Relaxed structures from a DFT study of these cases:
- a Ga vacancy near the interface of amorphous Al2O3 on amorphous InGaZnO4
- a Ga vacancy with added H near the interface of amorphous Al2O3 on amorphous InGaZnO4

They can include metastable forms and reference structures, such as a clean host or a free molecule. Learned potentials proposed many of the starting structures, and made any amorphous part.

A periodic cell (Al52Ga19HIn20O158Zn20), relaxed in r2SCAN:
270
Lattice="11 0 0 0 11 0 0 0 25.6374" pbc="T T T"
O 7.58 9.474 0.239
Ga 8.271 3.706 0.292
O 0.283 9.902 0.251
In 2.569 3.915 0.487
Zn 6.854 0.226 0.604
O 5.706 7.157 0.633
Zn 3.622 0.472 0.687
O 8.963 5.284 1.044
Ga 5.692 5.277 1.079
In 10.937 6.111 1.104
In 3.579 7.488 1.093
O 1.382 7.681 1.11
In 9.413 9.074 1.089
O 5.885 3.212 1.173
O 3.836 5.358 1.317
O 3.109 2.169 1.607
O 9.041 2.62 1.597
Zn 10.94 2.858 1.636
O 3.36 9.722 1.583
O 0.426 0.953 1.748
Zn 1.492 9.599 1.837
O 5.604 0.287 2.139
O 0.901 4.437 2.15
Ga 5.78 2.049 2.545
O 9.672 7.457 2.507
O 8.876 10.476 2.623
O 6.415 5.523 2.873
Zn 8.453 5.716 2.905
Ga 10.456 0.263 3.137
O 4.387 7.659 3.098
Ga 2.863 1.938 3.391
Zn 8.799 2.776 3.504
O 0.476 9.671 3.51
In 4.378 9.856 3.458
O 1.166 6.689 3.689
O 7.117 1.916 3.828
O 4.607 2.635 3.89
Ga 1.362 4.832 3.915
Ga 10.794 7.902 3.912
Zn 5.034 4.642 3.977
O 2.943 0.288 4.138
O 9.267 4.475 4.232
O 1.668 2.939 4.316
Zn 2.97 7.088 4.322
In 6.105 7.333 4.319
O 6.211 9.406 4.332
In 7.645 10.89 4.405
O 10.049 1.445 4.461
O 3.24 5.131 4.556
O 7.946 6.881 5.111
O 3.152 8.805 5.146
Zn 1.688 10.038 5.058
Ga 5.726 2.296 5.482
Zn 0.031 2.788 5.568
O 6.219 4.104 5.553
O 10.656 8.014 5.687
O 0.783 4.774 5.789
O 8.908 10.129 5.882
In 8.33 4.973 5.994
O 6.624 0.838 6.071
In 2.707 3.858 6.218
O 5.122 6.769 6.154
O 4.116 2.255 6.565
Zn 0.413 6.471 6.618
In 8.777 8.173 6.706
O 1.017 10.557 6.816
In 10.001 0.372 7.123
Zn 2.736 0.755 7.069
O 1.428 2.391 7.092
O 9.674 2.535 7.095
In 3.915 8.177 7.05
Zn 5.652 5.224 7.192
O 9.56 6.167 7.359
O 1.896 7.51 7.423
O 4.219 10.276 7.377
In 6.422 10.728 7.793
O 3.904 4.505 7.901
O 7.387 4.572 7.9
O 7.078 8.708 7.889
Ga 1.068 9.031 7.992
O 8.382 0.368 8.512
Ga 4.33 2.591 8.492
In 8.021 2.588 8.525
O 10.285 8.827 8.476
O 6.038 1.935 8.62
In 0.243 3.023 8.719
O 3.258 1.119 9.044
Zn 8.768 5.529 9.025
O 4.361 8.27 9.194
O 10.867 0.99 9.276
Ga 3.889 10.17 9.276
O 2.036 9.711 9.403
O 9.485 3.796 9.636
Ga 3.705 5.15 9.671
O 5.483 5.963 9.758
In 6.388 8.102 9.816
O 1.693 3.861 9.932
O 5.648 10.51 9.878
Zn 1.574 0.463 9.98
O 8.238 7.092 10.081
Ga 9.911 8.004 10.064
H 6.049 5.31 10.189
O 4.335 3.426 10.252
O 2.583 6.33 10.43
In 9.293 0.254 10.481
Zn 5.971 1.389 10.544
O 7.887 1.804 10.68
O 10.562 6.606 11.017
Zn 3.623 7.798 11.026
Ga 2.814 2.936 11.217
O 9.777 9.428 11.282
O 2.003 1.369 11.584
In 1.122 5.335 11.598
In 9.137 3.057 11.724
O 6.229 8.625 11.842
O 3.406 9.574 11.792
Zn 8.821 6.405 12.011
O 5.116 1.265 12.236
O 10.964 3.65 12.3
Zn 5.189 10.285 12.265
O 8.106 4.721 12.389
O 10.029 1.029 12.496
O 2.764 4.189 12.529
O 4.377 6.865 12.693
Ga 0.839 1.258 12.969
Ga 9.911 9.057 13.112
O 8.501 7.816 13.324
Ga 2.362 9.232 13.253
Zn 4.254 4.992 13.355
O 0.634 8.342 13.407
O 3.207 7.334 13.485
Ga 5.874 2.128 13.62
Ga 6.707 8.372 13.619
O 7.747 2.283 13.712
O 0.505 5.647 13.655
O 5.833 3.966 13.831
O 1.506 10.802 13.874
Al 7.707 4.162 14.02
O 6.307 10.159 14.029
Al 0.056 4.016 14.105
O 0.827 2.423 14.343
Al 0.652 7.039 14.63
O 9.578 10.078 14.596
In 9.256 1.178 14.779
O 9.397 3.808 14.828
O 7.475 5.645 15.018
O 3.113 9.26 15.043
O 5.746 7.637 15.193
O 5.323 1.507 15.313
O 4.11 5.736 15.34
Al 3.667 7.551 15.341
O 10.234 7.313 15.622
Al 1.941 10.473 15.606
Al 6.178 10.953 15.588
O 1.982 6.818 15.714
O 3.051 3.422 15.776
Al 5.822 5.76 15.78
O 0.662 4.28 16.007
Al 8.663 6.562 16.026
Al 1.387 2.531 16.066
Al 2.453 5.082 16.053
Al 9.844 9.053 16.061
O 7.801 0.379 16.184
O 2.25 1.023 16.288
O 8.202 8.312 16.343
Al 4.583 2.792 16.372
O 0.497 9.704 16.363
O 10.504 1.907 16.498
Al 9.784 3.605 16.668
O 5.755 4.134 16.681
O 5.523 9.799 16.75
Al 6.519 8.272 16.881
O 8.059 2.855 17.237
O 8.93 5.194 17.16
O 6.646 6.426 17.339
O 3.955 7.708 17.273
Al 7.264 4.387 17.581
O 2.748 10.2 17.69
Al 7.878 1.19 17.757
O 2.502 5.241 17.826
Al 4.211 9.351 17.839
O 4.297 1.983 17.898
O 1.532 2.618 18.031
Al 2.635 1.088 18.125
Al 1.006 9.62 18.072
Al 2.731 6.906 18.316
O 10.314 3.556 18.483
O 1.376 7.98 18.549
O 10.191 9.135 18.531
O 6.472 0.559 18.626
Al 10.871 1.82 18.613
Al 1.147 4.336 18.64
O 9.304 0.844 18.74
O 6.721 8.541 18.675
O 0.869 0.243 18.812
O 0.113 5.785 18.875
Al 7.193 6.831 19.118
Al 9.446 5.09 19.197
O 7.461 4.786 19.297
O 8.934 6.88 19.307
Al 10.693 7.477 19.257
Al 5.119 1.554 19.446
O 4.546 9.377 19.626
Al 9.476 10.332 19.637
Al 6.374 10.001 19.775
O 3.34 0.934 19.861
O 3.456 6.762 19.925
O 1.876 4.263 20.331
O 5.949 6.425 20.33
O 0.439 1.947 20.426
O 6 2.838 20.419
O 7.99 10.183 20.485
Al 0.963 0.231 20.707
Al 4.836 7.79 20.737
Al 6.158 4.657 20.767
O 2.062 9.788 20.827
O 5.566 0.391 20.859
O 9.764 4.741 20.922
Al 3.747 10.516 20.916
Al 2.946 5.499 21.043
O 0.103 7.51 20.988
O 10.435 10.4 21.073
O 6.19 8.81 21.448
Al 1.298 3.015 21.466
O 4.375 4.594 21.606
Al 6.601 1.693 21.791
Al 0.047 5.81 21.798
Al 1.663 8.198 21.763
O 3.602 8.246 22.004
O 1.814 6.295 22.138
Al 7.597 9.627 22.115
O 8.275 2.348 22.221
O 7.197 4.873 22.278
Al 8.882 4.204 22.376
O 1.004 0.496 22.523
O 2.692 2.475 22.493
O 0.416 3.979 22.619
O 3.859 10.941 22.722
Al 4.142 3.399 22.899
Al 10.61 10.257 22.864
O 6.992 0.115 22.979
O 9.059 9.083 22.973
O 5.621 2.449 23.087
O 9.782 5.954 23.077
Al 2.475 0.868 23.311
O 0.772 8.878 23.269
O 5.027 6.436 23.57
Al 4.142 7.902 23.631
Al 6.58 5.757 23.698
Al 5.347 10.816 23.684
Al 8.706 1.713 23.843
Al 9.271 7.473 23.756
O 10.002 0.524 24.176
O 9.313 3.531 24.187
O 7.577 7.165 24.189
O 5.367 9.122 24.24
Al 0.099 3.907 24.318
O 4.059 3.49 24.668
O 2.83 8.033 24.762
O 2.172 0.517 24.972
Al 5.714 2.662 24.986
Al 1.049 8.392 25.006
O 5.18 0.83 25.132
O 7.494 1.943 25.143
O 6.676 4.586 25.068
O 1.005 5.124 25.184
O 10.259 7.671 25.218
Al 6.561 8.218 25.204
O 0.582 2.556 25.341
Al 0.468 0.725 25.514

A periodic cell (Al52Ga19HIn20O158Zn20, charge +3, net moment 3 μB), relaxed in r2SCAN:
270
Lattice="11 0 0 0 11 0 0 0 25.6374" pbc="T T T"
Ga 8.269 3.725 0.105
O 7.593 9.466 0.205
O 0.285 9.897 0.236
In 2.606 3.955 0.486
O 5.732 7.178 0.649
Zn 3.52 0.52 0.676
Zn 6.822 0.126 0.75
In 9.422 9.083 1.047
Ga 5.703 5.296 1.093
In 3.613 7.527 1.082
O 1.422 7.714 1.119
O 5.823 3.209 1.169
O 8.995 5.187 1.192
In 0.009 6.141 1.181
O 3.853 5.391 1.314
O 3.034 2.182 1.644
Zn 0.07 2.871 1.602
O 9.117 2.984 1.632
O 3.341 9.815 1.63
O 0.276 0.963 1.702
Zn 1.468 9.616 1.839
O 0.942 4.46 2.169
O 5.757 0.267 2.389
O 9.619 7.484 2.501
O 8.767 10.581 2.48
Ga 5.789 2.103 2.574
O 6.404 5.529 2.884
Ga 10.349 0.267 3.114
Zn 8.428 5.81 3.077
O 4.327 7.686 3.092
Ga 2.832 1.995 3.445
O 0.379 9.7 3.478
In 4.249 9.87 3.546
Zn 8.835 2.868 3.572
O 1.048 6.711 3.645
O 7.177 2.039 3.786
O 4.592 2.667 3.904
Ga 1.344 4.876 3.941
Ga 10.707 7.943 3.939
Zn 5.002 4.677 3.981
O 2.866 0.358 4.231
Zn 2.869 7.11 4.231
In 7.375 10.894 4.166
O 9.354 4.518 4.328
In 6.019 7.317 4.341
O 1.634 3.008 4.36
O 10.091 1.452 4.499
O 3.214 5.184 4.55
O 6.025 9.373 4.496
O 7.908 6.836 5.045
O 2.955 8.807 5.101
Zn 1.552 10.107 5.057
Ga 5.667 2.386 5.522
Zn 0.016 3.007 5.592
O 6.19 4.174 5.58
O 8.728 10.083 5.574
O 10.584 8.092 5.718
O 0.809 4.912 5.838
O 6.537 0.871 5.943
In 8.315 4.955 6.072
O 5.046 6.818 6.178
In 2.695 3.985 6.287
In 9.79 0.556 6.547
O 4.085 2.356 6.606
In 8.655 8.214 6.634
Zn 0.328 6.558 6.696
O 0.825 10.69 6.772
Zn 2.655 0.884 6.99
O 9.592 2.711 6.991
In 3.765 8.225 6.974
O 1.392 2.491 7.104
O 4.124 10.362 7.221
Zn 5.622 5.316 7.25
O 9.471 6.259 7.41
O 1.739 7.663 7.516
In 6.396 10.728 7.632
O 7.045 8.744 7.895
O 3.876 4.583 7.953
O 7.331 4.597 7.954
Ga 0.865 9.21 7.961
O 8.408 0.453 8.165
Ga 4.342 2.638 8.529
In 8 2.611 8.53
O 6.028 1.902 8.636
O 10.129 9.001 8.604
In 0.191 3.024 8.738
O 3.24 1.143 9.029
Zn 8.728 5.536 9.093
O 4.242 8.356 9.067
Ga 3.902 10.304 9.09
O 1.986 9.749 9.387
O 10.916 1.091 9.462
O 9.431 3.771 9.66
Ga 3.693 5.204 9.732
O 5.431 6.043 9.713
In 6.236 8.149 9.847
O 5.662 10.438 9.771
O 1.67 3.85 9.955
In 9.299 10.989 10.019
Zn 1.601 0.511 10.078
H 6.04 5.419 10.131
O 8.095 7.106 10.133
Ga 9.776 7.967 10.092
O 4.325 3.469 10.264
Zn 2.801 8.167 10.423
Zn 6.064 1.24 10.541
O 2.517 6.338 10.504
O 7.998 1.547 10.595
O 10.456 6.509 10.913
Ga 2.813 2.948 11.219
O 9.728 9.427 11.287
In 1.005 5.256 11.544
O 2.121 1.348 11.691
In 9.143 2.806 11.77
O 3.267 9.446 11.822
O 6.075 8.537 11.941
Zn 8.744 6.304 12.024
O 5.173 1.139 12.219
O 10.952 3.546 12.307
Zn 5.073 10.182 12.311
O 8.139 4.57 12.379
O 2.759 4.234 12.505
O 4.767 6.276 12.535
O 10.088 0.975 12.76
O 3.867 6.993 12.905
Ga 0.878 1.343 13.029
Ga 9.872 9.11 13.119
Ga 2.193 9.389 13.244
O 8.523 7.789 13.299
O 0.631 8.341 13.332
Ga 5.967 1.955 13.622
O 0.42 5.653 13.589
O 7.806 2.198 13.712
Ga 6.792 8.418 13.656
O 5.837 3.795 13.89
Zn 3.981 4.26 13.889
Al 7.723 4.077 14.026
O 1.535 10.893 14.004
Al 0.059 4.012 14.101
O 6.364 10.179 14.053
O 1.032 2.553 14.345
Al 0.637 7.038 14.567
O 9.604 9.974 14.693
In 9.319 1.077 14.808
O 9.428 3.776 14.857
O 3.166 9.149 14.881
O 7.503 5.61 14.988
O 5.774 7.639 15.204
O 5.363 1.443 15.346
O 4.171 5.768 15.334
O 2.076 6.809 15.498
Al 3.768 7.565 15.494
Al 6.241 10.918 15.636
O 3.186 3.478 15.703
O 10.306 7.264 15.662
Al 2.091 10.451 15.683
Al 5.886 5.753 15.789
O 0.741 4.313 16.028
Al 8.72 6.511 15.996
Al 1.421 2.533 16.079
Al 2.452 5.116 16.071
O 7.852 0.342 16.232
Al 9.927 8.993 16.177
O 2.356 1.058 16.296
O 0.618 9.645 16.347
Al 4.679 2.759 16.392
O 8.256 8.243 16.355
O 10.584 1.902 16.484
Al 9.79 3.57 16.684
O 5.808 4.125 16.683
O 5.564 9.752 16.767
Al 6.597 8.249 16.914
O 8.942 5.167 17.165
O 8.09 2.825 17.27
O 3.957 7.709 17.325
O 6.648 6.419 17.359
Al 7.298 4.363 17.608
O 2.827 10.173 17.597
Al 7.915 1.165 17.792
O 2.532 5.277 17.823
O 4.347 2.006 17.924
Al 4.288 9.346 17.902
O 1.598 2.634 18.024
Al 2.696 1.103 18.132
Al 1.075 9.607 18.058
Al 2.774 6.9 18.41
O 10.21 9.118 18.428
O 10.355 3.536 18.482
Al 10.925 1.806 18.61
Al 1.177 4.338 18.636
O 1.42 7.979 18.572
O 6.5 0.535 18.656
O 9.365 0.816 18.736
O 6.767 8.536 18.704
O 0.957 0.234 18.784
O 0.139 5.774 18.861
Al 7.232 6.815 19.136
Al 9.479 5.072 19.216
Al 10.724 7.459 19.245
O 7.488 4.784 19.315
O 8.973 6.87 19.318
Al 5.153 1.536 19.465
Al 9.507 10.29 19.608
O 4.596 9.369 19.668
Al 6.424 9.992 19.819
O 3.422 0.88 19.853
O 3.512 6.746 19.986
O 1.907 4.27 20.331
O 0.491 1.926 20.41
O 6.008 2.853 20.418
O 5.997 6.431 20.365
O 8.043 10.175 20.509
Al 0.997 0.211 20.696
Al 6.186 4.666 20.78
Al 4.889 7.781 20.791
O 2.098 9.781 20.825
O 5.646 0.394 20.924
O 9.794 4.703 20.933
O 0.158 7.496 20.963
O 10.492 10.335 21.025
Al 3.779 10.478 20.968
Al 2.982 5.478 21.092
Al 1.312 3.018 21.461
O 6.234 8.822 21.485
O 4.413 4.574 21.651
Al 6.608 1.753 21.757
Al 0.086 5.803 21.796
Al 1.694 8.184 21.761
O 3.639 8.3 22.011
Al 7.654 9.604 22.135
O 1.857 6.304 22.162
O 8.269 2.316 22.256
O 7.213 4.841 22.294
Al 8.907 4.177 22.4
O 1.005 0.467 22.513
O 2.706 2.449 22.471
O 0.47 3.996 22.626
Al 10.644 10.212 22.831
O 3.891 10.955 22.763
Al 4.157 3.349 22.906
O 9.831 5.993 23.042
O 9.109 9.059 22.968
O 7.129 0.109 23.101
O 5.617 2.348 23.127
Al 2.468 0.858 23.303
O 0.798 8.849 23.268
O 5.067 6.492 23.56
Al 4.169 7.95 23.637
Al 6.6 5.767 23.684
Al 5.386 10.861 23.728
Al 8.479 1.361 23.769
Al 9.315 7.462 23.761
O 9.966 0.448 24.144
O 9.319 3.701 24.18
O 7.62 7.148 24.201
O 5.401 9.154 24.24
Al 0.1 3.937 24.315
O 4.066 3.451 24.672
O 2.865 8.074 24.776
O 2.129 0.53 24.96
Al 5.698 2.621 25.038
Al 1.073 8.39 25.007
O 6.675 4.62 25.087
O 5.21 0.795 25.248
O 7.528 1.955 25.182
O 1.016 5.126 25.225
Al 6.577 8.206 25.18
O 0.528 2.546 25.306
O 10.28 7.633 25.252
Al 0.4 0.722 25.458

A periodic cell (Al52Ga19HIn20O158Zn20, charge +1, net moment 1 μB), relaxed in r2SCAN:
270
Lattice="11 0 0 0 11 0 0 0 25.6374" pbc="T T T"
O 7.594 9.476 0.236
Ga 8.29 3.705 0.317
O 0.29 9.91 0.26
In 2.581 3.924 0.494
O 5.721 7.164 0.644
Zn 6.909 0.23 0.661
Zn 3.579 0.494 0.673
Ga 5.708 5.283 1.079
O 8.984 5.271 1.088
In 10.95 6.124 1.119
In 3.594 7.492 1.084
O 1.401 7.695 1.117
In 9.424 9.079 1.077
O 5.886 3.205 1.185
O 3.853 5.361 1.319
O 3.122 2.169 1.628
O 9.06 2.61 1.629
Zn 10.957 2.874 1.642
O 3.363 9.777 1.607
O 0.422 0.962 1.771
Zn 1.491 9.604 1.848
O 0.927 4.447 2.143
O 5.787 0.254 2.307
O 9.65 7.48 2.51
Ga 5.789 2.066 2.567
O 8.843 10.528 2.569
O 6.421 5.518 2.874
Zn 8.468 5.729 2.95
Ga 10.419 0.274 3.138
O 4.362 7.662 3.083
Ga 2.847 1.962 3.411
Zn 8.821 2.795 3.527
O 0.435 9.682 3.5
In 4.32 9.855 3.498
O 1.11 6.699 3.675
O 7.13 2.007 3.856
O 4.599 2.645 3.9
Ga 1.359 4.854 3.911
Ga 10.753 7.922 3.929
Zn 5.019 4.648 3.958
O 2.924 0.33 4.199
In 7.471 10.883 4.242
O 1.646 2.974 4.32
O 9.327 4.466 4.277
Zn 2.925 7.093 4.263
In 6.078 7.302 4.308
O 6.099 9.365 4.44
O 3.232 5.152 4.54
O 10.088 1.395 4.562
Zn 1.626 10.082 5.049
O 7.935 6.844 5.08
O 3.051 8.809 5.095
Ga 5.722 2.343 5.493
Zn 0.026 2.927 5.565
O 6.208 4.149 5.558
O 10.617 8.058 5.706
O 8.739 10.081 5.733
O 0.806 4.845 5.805
O 6.602 0.857 6.022
In 8.322 4.952 6.019
O 5.084 6.792 6.144
In 2.712 3.934 6.248
O 4.12 2.328 6.587
In 9.868 0.484 6.727
Zn 0.37 6.514 6.651
In 8.713 8.173 6.682
O 0.908 10.636 6.779
Zn 2.707 0.84 6.993
O 9.644 2.641 7.046
In 3.848 8.213 6.972
O 1.426 2.447 7.085
Zn 5.634 5.27 7.197
O 4.191 10.337 7.246
O 9.518 6.183 7.38
O 1.828 7.594 7.436
In 6.483 10.701 7.705
O 3.893 4.564 7.93
O 7.345 4.576 7.923
O 7.06 8.694 7.922
Ga 0.949 9.12 7.934
O 8.454 0.419 8.351
Ga 4.347 2.629 8.509
In 8.01 2.596 8.523
O 10.204 8.847 8.485
O 6.034 1.909 8.644
In 0.216 3.006 8.716
O 3.265 1.123 9.024
Zn 8.725 5.527 9.05
O 4.29 8.326 9.084
Ga 3.932 10.273 9.11
O 10.95 1.041 9.388
O 2.028 9.697 9.365
O 9.455 3.783 9.649
Ga 3.695 5.21 9.704
O 5.441 6.01 9.779
O 5.679 10.444 9.819
O 1.661 3.854 9.942
In 6.264 8.111 9.866
Zn 1.631 0.456 10.049
Ga 9.812 7.978 10.037
O 8.137 7.091 10.109
H 6.023 5.371 10.209
In 9.34 0.191 10.33
O 4.312 3.466 10.255
O 2.47 6.351 10.388
Zn 6.013 1.294 10.541
Zn 2.931 8.141 10.529
O 7.926 1.696 10.648
O 10.487 6.576 10.968
Ga 2.796 2.958 11.21
O 9.751 9.413 11.255
In 1.029 5.295 11.542
O 2.085 1.364 11.649
In 9.132 2.96 11.739
O 3.268 9.593 11.758
O 6.066 8.517 11.942
Zn 8.758 6.366 12.003
O 5.155 1.177 12.228
O 10.956 3.596 12.3
Zn 5.099 10.205 12.281
O 8.114 4.657 12.388
O 2.745 4.24 12.501
O 10.053 0.985 12.553
O 4.214 6.656 12.626
Ga 0.85 1.287 12.982
Ga 9.908 9.068 13.081
O 8.508 7.815 13.296
Ga 2.286 9.312 13.25
O 3.487 7.419 13.429
O 0.646 8.328 13.353
Zn 4.202 4.755 13.536
Ga 5.927 2.025 13.619
O 0.465 5.647 13.603
O 7.788 2.236 13.708
Ga 6.756 8.401 13.662
O 5.855 3.867 13.846
O 1.482 10.833 13.941
Al 7.722 4.121 14.027
O 6.328 10.171 14.045
Al 0.062 4.013 14.101
O 0.904 2.466 14.338
Al 0.645 7.027 14.588
O 9.589 10.029 14.599
In 9.297 1.128 14.774
O 9.412 3.797 14.836
O 7.487 5.627 15.008
O 3.112 9.218 14.986
O 5.771 7.634 15.21
O 5.353 1.478 15.331
O 4.156 5.727 15.347
Al 3.728 7.545 15.376
O 2.033 6.792 15.589
O 10.26 7.287 15.615
Al 6.211 10.936 15.62
Al 1.988 10.458 15.658
O 3.099 3.435 15.755
Al 5.863 5.758 15.814
O 0.693 4.292 15.999
Al 8.688 6.531 16.021
Al 1.416 2.533 16.062
Al 2.459 5.08 16.057
Al 9.871 9.025 16.065
O 7.84 0.346 16.201
O 2.296 1.034 16.292
O 8.23 8.283 16.343
Al 4.62 2.779 16.377
O 0.519 9.68 16.37
O 10.54 1.898 16.481
Al 9.797 3.583 16.67
O 5.787 4.124 16.692
O 5.541 9.774 16.764
Al 6.561 8.264 16.907
O 8.084 2.828 17.244
O 8.939 5.173 17.163
O 3.953 7.696 17.277
O 6.661 6.425 17.356
Al 7.29 4.353 17.604
O 2.765 10.176 17.637
Al 7.908 1.166 17.77
O 2.509 5.254 17.819
O 4.324 1.986 17.908
Al 4.231 9.338 17.858
O 1.56 2.623 18.026
Al 2.661 1.091 18.128
Al 1.018 9.606 18.081
Al 2.755 6.897 18.356
O 10.335 3.543 18.482
O 10.213 9.123 18.544
O 6.495 0.545 18.633
Al 10.901 1.81 18.618
Al 1.165 4.332 18.648
O 1.399 7.97 18.559
O 9.34 0.827 18.743
O 6.756 8.534 18.693
O 0.914 0.238 18.806
O 0.129 5.775 18.879
Al 7.216 6.817 19.137
Al 9.467 5.075 19.212
O 7.483 4.769 19.312
O 8.955 6.865 19.318
Al 10.71 7.465 19.272
Al 5.143 1.541 19.457
O 4.563 9.359 19.633
Al 9.491 10.318 19.65
Al 6.396 9.989 19.795
O 3.369 0.909 19.855
O 3.484 6.745 19.95
O 1.895 4.261 20.338
O 5.971 6.411 20.344
O 0.468 1.939 20.421
O 6.017 2.823 20.439
O 8.008 10.192 20.507
Al 0.987 0.223 20.709
Al 6.176 4.643 20.786
Al 4.862 7.777 20.758
O 2.085 9.783 20.835
O 5.583 0.375 20.87
O 9.786 4.728 20.934
Al 3.774 10.503 20.938
O 0.127 7.498 20.999
Al 2.968 5.486 21.071
O 10.463 10.386 21.073
Al 1.312 3.01 21.473
O 6.216 8.8 21.453
O 4.397 4.581 21.629
Al 6.618 1.676 21.812
Al 0.069 5.8 21.814
Al 1.681 8.194 21.776
O 3.624 8.253 22.012
Al 7.611 9.626 22.136
O 8.288 2.344 22.24
O 1.837 6.292 22.158
O 7.211 4.863 22.296
Al 8.897 4.2 22.39
O 1.014 0.498 22.521
O 2.708 2.469 22.494
O 0.436 3.974 22.631
O 3.88 10.945 22.748
Al 4.16 3.38 22.915
Al 10.626 10.257 22.868
O 7.004 0.111 23.002
O 9.079 9.082 22.983
O 5.63 2.413 23.117
O 9.798 5.948 23.087
Al 2.482 0.866 23.31
O 0.79 8.881 23.276
O 5.044 6.441 23.581
Al 4.162 7.909 23.639
Al 6.595 5.755 23.712
Al 5.364 10.828 23.726
Al 9.289 7.469 23.761
Al 8.72 1.716 23.862
O 10.018 0.527 24.187
O 9.326 3.533 24.205
O 7.595 7.163 24.197
O 5.383 9.125 24.249
Al 0.112 3.916 24.33
O 4.071 3.472 24.684
O 2.849 8.05 24.77
O 2.16 0.523 24.968
Al 5.727 2.649 25.015
Al 1.063 8.399 25.013
O 6.693 4.589 25.09
O 5.204 0.812 25.207
O 7.514 1.944 25.17
O 1.017 5.136 25.191
O 10.279 7.669 25.224
Al 6.577 8.219 25.208
O 0.592 2.565 25.358
Al 0.46 0.734 25.523
